Relaxed structures from a DFT study of the asymmetric 59° grain boundary (-3 1 7)/(0 0 -1) in MnP-type NiSi

They can include metastable forms and reference structures, such as a clean host or a free molecule. Learned potentials proposed many of the starting structures, and made any amorphous part.

A form of the boundary (178 Ni and 178 Si atoms), relaxed in r2SCAN:
356
Lattice="11.2607 0 0.0017 -1.4901 12.071 -0.0129 -1.1219 -4.5239 31.487" pbc="T T T"
Ni 9.408 2.153 0.086
Si 9.424 10.782 0.142
Ni 5.286 3.147 0.325
Si 7.552 6.547 0.258
Si 10.487 4.176 0.448
Ni 1.481 7.574 0.381
Si 8.618 -0.07 0.555
Ni 8.638 8.558 0.638
Ni 6.405 0.8 0.773
Si 6.418 9.436 0.815
Ni 2.267 1.792 1.027
Si 4.551 5.19 0.982
Ni 9.749 6.209 1.114
Si 7.493 2.815 1.163
Ni 5.623 7.216 1.318
Si 4.113 10.649 1.262
Si 3.405 8.081 1.532
Ni 1.903 11.517 1.476
Ni 10.536 0.443 1.723
Si 1.541 3.844 1.669
Si 4.471 1.47 1.83
Ni 6.778 4.868 1.775
Ni 2.624 5.856 2.043
Si 1.111 9.293 1.957
Ni -1.083 10.168 2.181
Si 0.421 6.72 2.258
Si 9.803 2.482 2.409
Ni 6.043 11.162 2.399
Ni 3.743 3.515 2.517
Si 1.473 0.122 2.559
Si 9.382 7.926 2.697
Ni -0.375 4.504 2.763
Ni 7.192 8.792 2.826
Si 8.691 5.337 3.009
Si 6.799 1.119 3.077
Ni 3.027 9.81 3.111
Ni 0.761 2.189 3.202
Si 8.242 10.825 3.215
Si 6.4 6.595 3.332
Ni 7.875 3.136 3.482
Si 5.688 4.051 3.63
Ni 4.165 7.457 3.556
Si 3.78 -0.213 3.778
Ni 0.055 8.453 3.823
Ni 8.989 0.788 3.934
Si 5.247 9.48 3.851
Ni 4.871 1.831 4.123
Si 3.413 5.271 4.086
Ni 1.181 6.12 4.303
Si 2.663 2.696 4.41
Si -0.692 10.482 4.524
Ni 5.964 -0.549 4.59
Ni 8.292 7.046 4.566
Si 2.256 8.161 4.666
Ni 1.862 0.477 4.838
Si 0.369 3.912 4.825
Si -0.331 1.317 5.03
Ni 9.369 4.753 5.127
Si 7.586 9.108 5.13
Ni 5.39 5.8 5.209
Ni 1.513 10.216 5.331
Si -0.769 6.783 5.356
Ni 8.598 11.138 5.51
Si 8.539 2.424 5.581
Ni 6.465 3.423 5.663
Si 7.884 -0.059 5.805
Si 4.609 7.837 5.849
Ni 2.319 4.476 5.947
Ni 9.733 8.86 6.026
Si 5.537 1.214 6.137
Ni 5.678 9.845 6.069
Si 7.497 5.442 6.309
Ni 3.334 2.167 6.491
Si 3.461 10.677 6.529
Ni 10.476 2.997 6.574
Si 4.536 4.158 6.603
Si 1.587 6.502 6.62
Ni 6.806 7.574 6.711
Si 2.698 -0.049 6.884
Ni 2.658 8.466 6.922
Ni 0.451 0.919 7.099
Si 0.52 9.472 7.345
Ni 3.984 6.256 7.417
Ni 7.322 1.424 7.543
Si 9.838 5.06 7.495
Ni -0.37 7.269 7.548
Si 1.274 3.096 7.567
Si 9.337 10.689 7.551
Si 6.627 3.508 7.948
Ni 8.604 -0.717 7.974
Ni 4.693 0.439 8.03
Si 9.613 1.383 8.039
Si 8.701 7.421 8.146
Si 5.725 9.399 8.235
Ni 3.093 4.175 8.371
Ni 0.715 5.278 8.421
Ni 1.421 -0.669 8.592
Ni 7.814 5.268 8.696
Ni 3.495 10.082 8.771
Ni 2.52 1.663 8.948
Ni -0.655 3.284 9.045
Si 3.934 7.843 8.993
Si 6.576 -0.374 9.081
Si 5.259 5.057 9.127
Ni 1.572 8.109 9.105
Ni -1.093 9.166 9.103
Ni 4.881 2.66 9.232
Ni 6.664 7.599 9.316
Si 7.915 9.579 9.316
Si 8.372 2.873 9.492
Si 0.336 1.094 9.574
Si 3.354 -0.452 9.702
Si 2.42 5.805 9.737
Si -0.341 7.062 9.8
Si 9.037 -0.139 10.372
Si 3.077 3.344 10.493
Si 0.171 4.7 10.629
Si 8.467 6.373 10.597
Si 0.943 -1.263 10.695
Si 6.127 1.696 10.75
Si 2.462 9.477 10.729
Ni 6.284 5.689 11.113
Si 5.314 7.777 11.109
Ni 3.836 1.235 11.193
Ni 0.987 2.583 11.175
Ni 9.17 4.181 11.16
Ni 3.101 7.318 11.237
Ni 6.948 -0.299 11.315
Ni 0.301 8.679 11.297
Ni 8.62 10.114 11.328
Ni 8.209 1.85 11.675
Ni -0.327 0.411 11.753
Ni 5.01 3.457 11.803
Ni 2.125 4.925 11.909
Ni -0.894 6.384 11.894
Ni 7.43 7.925 11.897
Ni 2.839 -1.062 11.985
Ni 4.296 9.525 12.06
Si -0.953 2.578 12.426
Si 7.253 4.029 12.397
Si 4.325 5.624 12.397
Si 6.576 10.111 12.383
Si 5.011 -0.366 12.476
Si 1.948 1.029 12.504
Si 1.278 7.088 12.59
Si -1.629 8.562 12.552
Si 10.385 -1.083 13.425
Si 7.383 0.455 13.414
Si 4.342 1.986 13.382
Si 1.349 3.421 13.407
Si 9.579 4.893 13.385
Si 6.65 6.435 13.375
Si 3.573 8.008 13.507
Si 0.614 9.478 13.485
Ni 9.561 1.08 13.962
Ni 6.56 2.59 13.98
Ni 3.547 4.128 13.992
Ni 8.865 7.059 14.025
Ni 5.843 8.605 13.955
Ni 4.262 -1.873 14.073
Ni 1.305 -0.428 14.074
Ni 0.538 5.584 14.053
Ni 8.44 -1.195 14.643
Ni 4.697 6.34 14.628
Ni 5.413 0.366 14.67
Ni 2.438 1.845 14.688
Ni -0.576 3.342 14.66
Ni 7.675 4.835 14.662
Ni -1.312 9.382 14.727
Ni 1.675 7.873 14.768
Si 6.23 -1.861 15.206
Si 8.491 2.694 15.244
Si 7.749 8.697 15.217
Si 3.211 -0.31 15.34
Si 0.225 1.197 15.267
Si 5.472 4.18 15.265
Si 2.48 5.692 15.284
Si -0.517 7.202 15.331
Si 5.443 7.824 16.143
Si 9.171 0.312 16.151
Si 6.174 1.822 16.198
Si 3.182 3.334 16.217
Si 0.162 4.82 16.238
Si 8.428 6.317 16.216
Si 0.904 -1.183 16.266
Si 2.423 9.375 16.276
Ni 6.979 -0.359 16.715
Ni 9.966 -1.868 16.755
Ni 0.978 2.679 16.82
Ni 9.229 4.172 16.822
Ni 6.215 5.669 16.795
Ni 3.24 7.148 16.812
Ni 0.214 8.709 16.839
Ni 3.956 1.174 16.854
Ni 8.115 1.93 17.429
Ni 7.349 7.942 17.408
Ni 4.392 9.387 17.41
Ni 2.81 -1.091 17.528
Ni -0.212 0.455 17.458
Ni 5.106 3.386 17.49
Ni 2.093 4.924 17.502
Ni -0.908 6.434 17.52
Si 8.039 -1.964 17.998
Si 5.081 -0.494 17.975
Si 2.004 1.079 18.107
Si -0.926 2.621 18.097
Si 7.304 4.093 18.076
Si 4.311 5.528 18.101
Si 1.27 7.059 18.069
Si -1.732 8.597 18.057
Si 10.283 -1.048 18.931
Si 7.375 0.426 18.892
Si 6.705 6.485 18.979
Si 3.642 7.88 19.007
Si 2.077 -2.597 19.099
Si 4.328 1.89 19.086
Si 1.4 3.485 19.086
Si 9.607 4.936 19.057
Ni 4.357 -2.011 19.422
Ni 5.814 8.576 19.497
Ni 1.223 -0.411 19.586
Ni 9.547 1.13 19.589
Ni 6.529 2.589 19.573
Ni 3.643 4.057 19.68
Ni 8.98 7.102 19.73
Ni 0.445 5.664 19.807
Ni 0.034 -2.6 20.155
Ni 8.353 -1.166 20.185
Ni 5.552 0.196 20.245
Ni 1.705 7.813 20.168
Ni -0.516 3.333 20.323
Ni 7.667 4.931 20.308
Ni 4.818 6.279 20.289
Si 3.339 -0.263 20.373
Ni 2.37 1.825 20.37
Si 2.526 5.818 20.733
Si 6.192 -1.963 20.754
Si 7.71 8.776 20.788
Si 0.187 1.141 20.886
Si 8.482 2.814 20.854
Si 5.577 4.17 20.99
Si -0.384 7.653 21.111
Si 8.994 0.452 21.682
Si 6.233 1.709 21.745
Si 5.3 7.966 21.78
Si 8.317 6.42 21.909
Si 0.281 4.641 21.991
Si 0.738 -2.066 22.166
Ni 1.99 -0.085 22.166
Ni 3.773 4.854 22.25
Ni 9.746 -1.652 22.379
Ni 7.081 -0.595 22.377
Si 3.394 2.457 22.356
Ni 9.308 4.23 22.437
Si 2.078 7.888 22.401
Si 4.72 -0.329 22.489
Ni 6.134 5.851 22.535
Ni 5.158 -2.568 22.711
Ni 0.839 2.246 22.786
Ni 7.232 8.183 22.89
Ni 7.939 2.236 23.062
Ni 5.56 3.339 23.111
Si 2.928 -1.885 23.248
Si -0.048 0.093 23.337
Si -0.96 6.131 23.443
Si 2.026 4.006 23.534
Ni 3.961 7.074 23.453
Ni 0.05 8.231 23.508
Si -0.684 -3.175 23.931
Ni 9.023 0.245 23.934
Si 7.38 4.418 23.916
Ni 1.331 6.09 23.939
Si -1.185 2.454 23.987
Si 8.133 -1.958 24.138
Ni 4.67 1.258 24.065
Ni 8.202 6.595 24.383
Ni 5.996 -0.952 24.56
Si 5.956 7.563 24.598
Ni 1.847 -0.06 24.771
Si 7.066 1.012 24.862
Si 4.117 3.356 24.879
Ni -1.823 4.517 24.908
Si 5.192 -3.163 24.954
Ni 5.32 5.347 24.991
Si 1.157 2.072 25.174
Si 3.116 6.3 25.346
Ni 2.976 -2.331 25.414
Ni -1.08 -1.346 25.456
Ni 6.334 3.038 25.535
Si 4.044 -0.323 25.633
Si 0.769 7.573 25.678
Ni 2.189 4.091 25.819
Si 0.115 5.09 25.901
Ni 0.055 -3.624 25.973
Si 9.422 0.731 26.126
Ni 7.14 -2.702 26.151
Ni 3.263 1.714 26.273
Si 1.067 -1.595 26.353
Ni -0.715 2.761 26.355
Si 8.984 6.197 26.452
Ni 6.791 7.037 26.644
Si 8.285 3.602 26.657
Si 6.397 -0.647 26.816
Ni 0.361 0.468 26.917
Ni 2.689 8.063 26.892
Si 9.346 -2.969 26.958
Si 5.99 4.818 27.072
Ni 7.472 1.394 27.179
Si 5.24 2.243 27.396
Ni 3.782 5.683 27.359
Ni -0.336 6.726 27.548
Si 3.406 -1.966 27.631
Ni 8.598 -0.939 27.659
Si 4.874 7.727 27.704
Ni 4.489 0.057 27.927
Si 2.966 3.463 27.853
Ni 0.779 4.378 28.001
Si 2.253 0.919 28.15
Si 0.411 -3.312 28.268
Ni 7.893 5.325 28.28
Ni 5.627 -2.296 28.371
Si 1.854 6.395 28.406
Si -0.038 2.177 28.474
Ni 1.461 -1.278 28.657
Ni 9.029 3.01 28.719
Si -0.729 -0.412 28.785
Si 7.181 7.392 28.923
Ni 4.911 3.999 28.965
Ni 2.61 -3.648 29.083
Si -1.149 5.032 29.073
Si 8.232 0.794 29.224
Ni 9.737 -2.654 29.301
Ni 6.03 1.658 29.439
Si 7.542 -1.779 29.526
Ni 1.876 2.646 29.707
Si 4.183 6.044 29.652
Si 7.112 3.67 29.813
Ni -1.883 7.071 29.759
Ni 6.75 -4.003 30.006
Si 5.248 -0.567 29.95
Si 4.54 -3.135 30.221
Ni 3.031 0.297 30.164
Si 1.16 4.699 30.319
Ni -1.095 1.305 30.369
Si 4.102 2.324 30.5
Ni 6.387 5.722 30.455
Si 2.235 -1.922 30.667
Ni 2.249 6.714 30.71
Ni 0.016 -1.044 30.844
Si 0.036 7.584 30.927
Si -1.834 3.338 31.034
Ni 7.172 -0.06 31.101
Si 1.101 0.967 31.225
Ni 3.367 4.367 31.157
Si -0.771 -3.268 31.34
Ni -0.755 5.361 31.396

A form of the boundary (178 Ni and 178 Si atoms), relaxed in r2SCAN:
356
Lattice="11.2607 0 -0.0013 -1.4901 12.071 0.0009 -1.1027 -4.8566 31.5489" pbc="T T T"
Ni 9.412 2.151 0.087
Si 9.424 10.791 0.144
Ni 5.277 3.138 0.334
Si 7.552 6.554 0.253
Ni 1.485 7.57 0.373
Si 10.487 4.175 0.457
Si 8.62 -0.065 0.554
Ni 8.64 8.569 0.624
Ni 6.406 0.802 0.783
Si 6.425 9.444 0.807
Ni 2.262 1.781 1.042
Si 4.543 5.186 0.987
Ni 9.755 6.218 1.095
Si 7.493 2.814 1.161
Ni 5.619 7.219 1.307
Si 4.111 10.655 1.259
Si 3.406 8.077 1.521
Ni 1.897 11.513 1.483
Ni 10.543 0.443 1.729
Si 1.539 3.827 1.685
Ni 6.761 4.86 1.776
Si 4.471 1.461 1.853
Si 1.114 9.289 1.948
Ni 2.618 5.845 2.047
Si 0.423 6.731 2.246
Ni -1.077 10.173 2.183
Si 9.812 2.49 2.399
Ni 6.046 11.167 2.401
Ni 3.737 3.508 2.535
Si 1.472 0.12 2.588
Si 9.386 7.938 2.678
Ni -0.366 4.515 2.76
Ni 7.198 8.808 2.819
Si 8.688 5.35 2.961
Si 6.81 1.127 3.096
Ni 3.027 9.803 3.108
Ni 0.741 2.171 3.245
Si 8.256 10.839 3.226
Si 6.404 6.604 3.307
Ni 7.89 3.148 3.478
Ni 4.153 7.446 3.547
Si 5.692 4.013 3.644
Si 3.766 -0.23 3.79
Ni 0.056 8.465 3.815
Si 5.244 9.463 3.845
Ni 9.032 0.815 3.927
Ni 4.853 1.804 4.147
Si 3.393 5.255 4.099
Ni 1.188 6.129 4.289
Si 2.663 2.674 4.441
Ni 8.287 7.056 4.53
Si -0.691 10.48 4.542
Ni 5.966 -0.566 4.584
Si 2.257 8.172 4.665
Si 0.369 3.903 4.812
Ni 1.859 0.468 4.891
Ni 9.424 4.768 5.032
Si -0.33 1.337 5.143
Si 7.582 9.109 5.127
Ni 5.4 5.815 5.169
Si -0.761 6.812 5.322
Ni 1.511 10.22 5.366
Ni 8.609 11.137 5.524
Si 8.59 2.514 5.563
Si 7.909 -0.049 5.744
Ni 6.414 3.357 5.681
Si 4.6 7.815 5.851
Ni 2.264 4.447 5.996
Ni 9.714 8.839 6.042
Si 5.631 1.141 6.123
Si 7.475 5.393 6.139
Ni 5.665 9.826 6.058
Si 4.499 4.213 6.441
Ni 3.398 2.13 6.516
Si 3.459 10.685 6.544
Si 1.565 6.518 6.591
Ni -0.735 3.095 6.651
Ni 6.821 7.535 6.679
Ni 2.675 8.465 6.918
Si 2.684 -0.048 6.952
Ni 0.349 0.902 7.257
Si 9.792 5.145 7.349
Ni 7.499 1.56 7.428
Ni 3.853 6.205 7.418
Si 0.539 9.414 7.385
Si 1.44 3.017 7.614
Ni -0.372 7.226 7.553
Si 9.329 10.643 7.577
Ni 8.567 -0.822 7.787
Ni 4.787 0.502 8.12
Si 8.683 7.525 8.083
Si 5.573 2.736 8.174
Si 5.739 9.353 8.214
Ni 0.711 5.151 8.347
Si 9.585 1.108 8.437
Ni 7.774 5.454 8.44
Ni 3.514 3.966 8.459
Ni 1.438 -0.777 8.632
Si 8.683 3.322 8.777
Ni 3.533 10.054 8.769
Ni 2.564 1.576 9.041
Si 5.474 5.301 8.967
Si 3.982 7.785 9.013
Si 6.668 -0.446 9.06
Ni -0.344 2.941 9.093
Ni 1.626 7.901 9.07
Ni -1.13 9.066 9.138
Ni 6.579 7.516 9.306
Si 7.871 9.576 9.339
Si 3.388 -0.543 9.736
Si 2.484 5.574 9.7
Si 0.428 0.877 9.77
Si -0.31 6.918 9.766
Ni 6.807 3.587 9.946
Si 9.159 -0.036 10.627
Si 6.019 1.569 10.644
Si 3.203 3.211 10.58
Si 0.199 4.529 10.582
Si 8.4 6.14 10.568
Si 0.988 -1.46 10.739
Si 2.468 9.352 10.682
Ni 9.211 3.949 11.108
Ni 6.221 5.623 11.212
Ni 3.058 7.179 11.213
Si 5.295 7.676 11.155
Ni 6.973 -0.396 11.308
Ni 3.868 1.087 11.28
Ni 1.07 2.441 11.266
Ni 0.349 8.488 11.286
Ni 8.588 10.032 11.355
Ni 8.096 1.744 11.844
Ni -0.914 6.221 11.821
Ni -0.127 0.212 11.949
Ni 5.038 3.296 11.932
Ni 2.082 4.774 11.921
Ni 7.456 7.772 11.896
Ni 2.866 -1.219 12.029
Ni 4.274 9.411 12.076
Si 10.289 2.373 12.421
Si 7.277 3.894 12.377
Si 4.269 5.479 12.422
Si 6.55 9.964 12.4
Si 5.04 -0.504 12.525
Si -1.621 8.423 12.526
Si 2.029 0.895 12.621
Si 1.274 6.916 12.614
Si 9.587 4.72 13.342
Si 7.386 0.327 13.449
Si 6.655 6.312 13.415
Si 10.382 -1.262 13.495
Si 4.357 1.832 13.48
Si 1.351 3.277 13.461
Si 3.566 7.857 13.504
Si 0.623 9.314 13.501
Ni 9.599 0.92 14.023
Ni 6.572 2.466 14.019
Ni 3.537 3.989 14.037
Ni 8.886 6.912 14.02
Ni 5.833 8.47 13.979
Ni 4.273 -2.03 14.102
Ni 1.309 -0.586 14.134
Ni 0.518 5.429 14.074
Ni 8.425 -1.331 14.677
Ni 5.439 0.2 14.723
Ni -0.583 3.198 14.683
Ni 7.7 4.696 14.654
Ni 4.688 6.205 14.654
Ni 2.44 1.698 14.775
Ni 1.678 7.713 14.785
Ni -1.296 9.22 14.752
Si 7.754 8.557 15.232
Si 6.233 -2.008 15.258
Si 0.229 1.054 15.332
Si 8.506 2.546 15.274
Si 5.474 4.029 15.276
Si 2.463 5.531 15.328
Si 3.227 -0.466 15.378
Si -0.513 7.05 15.353
Si 9.177 0.166 16.196
Si 6.201 1.685 16.221
Si 8.435 6.162 16.217
Si 5.437 7.683 16.171
Si 0.91 -1.341 16.317
Si 3.191 3.187 16.273
Si 0.158 4.67 16.275
Si 2.431 9.224 16.291
Ni 9.961 -2.004 16.797
Ni 6.986 -0.497 16.764
Ni 6.224 5.518 16.774
Ni 3.225 7.016 16.826
Ni 3.976 1.011 16.896
Ni 0.965 2.52 16.895
Ni 9.247 4.018 16.867
Ni 0.24 8.548 16.872
Ni 7.356 7.802 17.415
Ni 4.392 9.246 17.447
Ni -0.221 0.304 17.529
Ni 8.147 1.788 17.475
Ni 5.127 3.227 17.512
Ni 2.092 4.75 17.53
Ni -0.934 6.296 17.526
Ni 2.831 -1.254 17.57
Si 8.041 -2.098 18.048
Si 5.099 -0.64 18.045
Si 2.009 0.904 18.134
Si 7.314 3.94 18.088
Si 4.307 5.384 18.069
Si 1.279 6.889 18.1
Si -1.717 8.478 18.054
Si -0.923 2.496 18.207
Si 7.39 0.301 18.935
Si 6.635 6.321 18.928
Si 10.286 -1.206 19.023
Si 3.625 7.72 19.024
Si 2.114 -2.747 19.149
Si 4.396 1.738 19.127
Si -1.625 4.843 19.128
Si 1.387 3.323 19.172
Ni 4.391 -2.194 19.473
Ni 5.798 8.435 19.52
Ni 6.582 2.443 19.628
Ni 3.626 3.921 19.617
Ni 8.791 7.005 19.6
Ni 1.208 -0.556 19.653
Ni 9.579 0.996 19.728
Ni 0.568 5.472 19.705
Ni 0.076 -2.815 20.194
Ni 1.692 7.612 20.241
Ni 8.316 -1.272 20.263
Ni 5.607 0.037 20.336
Ni 2.443 1.593 20.337
Ni 7.595 4.775 20.283
Ni 4.796 6.129 20.269
Si 3.369 -0.459 20.394
Ni -0.547 3.267 20.441
Si 7.676 8.676 20.81
Si 6.196 -2.136 20.867
Si 2.645 5.647 20.906
Si -0.494 7.252 20.922
Si 0.264 1.076 20.981
Si 8.465 2.688 20.967
Si 5.462 4.006 20.969
Ni 1.858 3.63 21.603
Si 8.975 0.298 21.783
Si 6.181 1.642 21.849
Si 8.236 6.34 21.779
Si 5.277 7.759 21.813
Si 0.793 -2.359 22.211
Ni 2.085 -0.3 22.243
Ni 9.794 -1.849 22.411
Ni 7.039 -0.685 22.479
Si 4.682 -0.569 22.536
Ni 9.009 4.275 22.456
Ni 6.1 5.64 22.508
Si 1.996 7.663 22.489
Si 3.19 1.916 22.583
Ni 5.131 -2.838 22.78
Si -0.018 3.894 22.772
Ni 7.226 7.994 22.917
Ni 0.89 1.762 23.109
Ni 5.15 3.25 23.09
Si -0.921 6.108 23.112
Ni 7.954 2.065 23.202
Si 2.925 -2.136 23.335
Si 3.092 4.48 23.375
Ni 3.877 6.715 23.429
Si -0.018 -0.309 23.466
Ni 0.098 8.038 23.763
Si 7.224 4.2 23.935
Si -0.665 -3.427 23.972
Ni 9.036 -0.009 23.996
Ni 4.812 1.011 24.131
Ni 1.166 5.656 24.121
Si 8.125 -2.198 24.164
Si -1.128 2.071 24.2
Ni 8.315 6.315 24.292
Ni 5.99 -1.249 24.631
Si 5.98 7.265 24.598
Ni 1.844 -0.319 24.87
Ni 9.399 4.121 24.898
Si 5.205 -3.468 25.005
Si 7.099 0.699 24.958
Ni 5.266 5.087 25.033
Si 4.166 3.003 25.108
Si 1.19 1.823 25.41
Si 3.033 6.076 25.426
Ni 2.999 -2.61 25.491
Ni -1.05 -1.623 25.508
Ni 6.4 2.769 25.553
Si 4.064 -0.599 25.698
Si 0.755 7.265 25.805
Ni 2.25 3.86 25.868
Ni 0.055 -3.92 26.026
Si 0.074 4.702 25.986
Ni 7.154 -3.004 26.183
Si 9.425 0.405 26.228
Si 1.082 -1.893 26.422
Ni 3.264 1.401 26.38
Si 8.994 5.88 26.406
Ni -0.76 2.448 26.517
Si 8.295 3.313 26.737
Ni 6.805 6.748 26.658
Si 6.408 -0.955 26.884
Si 9.355 -3.264 27.007
Ni 0.377 0.161 27.019
Ni 2.698 7.782 26.965
Si 6.002 4.543 27.108
Ni 7.476 1.087 27.26
Si 5.272 1.962 27.45
Ni 3.811 5.413 27.402
Ni -0.368 6.401 27.622
Si 3.42 -2.247 27.704
Ni 8.608 -1.249 27.734
Si 4.898 7.447 27.759
Si 2.973 3.203 27.905
Ni 4.512 -0.229 28.002
Ni 0.774 4.069 28.071
Si 2.26 0.612 28.243
Si 0.409 -3.622 28.323
Ni 7.923 5.045 28.304
Ni 5.638 -2.586 28.441
Si 1.854 6.089 28.453
Si -0.024 1.866 28.588
Ni 1.466 -1.592 28.73
Ni 9.031 2.701 28.789
Si -0.722 -0.722 28.871
Ni 4.927 3.709 29.014
Si 7.192 7.096 28.961
Ni 2.618 -3.951 29.148
Si -1.148 4.726 29.15
Si 8.242 0.485 29.303
Ni 9.741 -2.957 29.366
Ni 6.047 1.371 29.502
Si 7.551 -2.073 29.601
Si 4.194 5.755 29.696
Ni 1.904 2.356 29.773
Ni -1.878 6.774 29.82
Si 7.125 3.389 29.864
Si 5.258 -0.861 30.028
Ni 6.768 -4.297 30.066
Ni 3.046 -0.002 30.242
Si 4.553 -3.438 30.291
Si 1.171 4.403 30.388
Ni -1.091 0.998 30.454
Ni 6.402 5.435 30.507
Si 4.121 2.03 30.562
Si 2.239 -2.228 30.742
Ni 2.259 6.415 30.766
Ni 0.024 -1.352 30.925
Si 0.044 7.281 30.995
Si -1.823 3.042 31.092
Ni 7.18 -0.353 31.176
Ni 3.387 4.078 31.215
Si 1.112 0.663 31.296
Si -0.759 -3.575 31.405
Ni -0.747 5.065 31.462
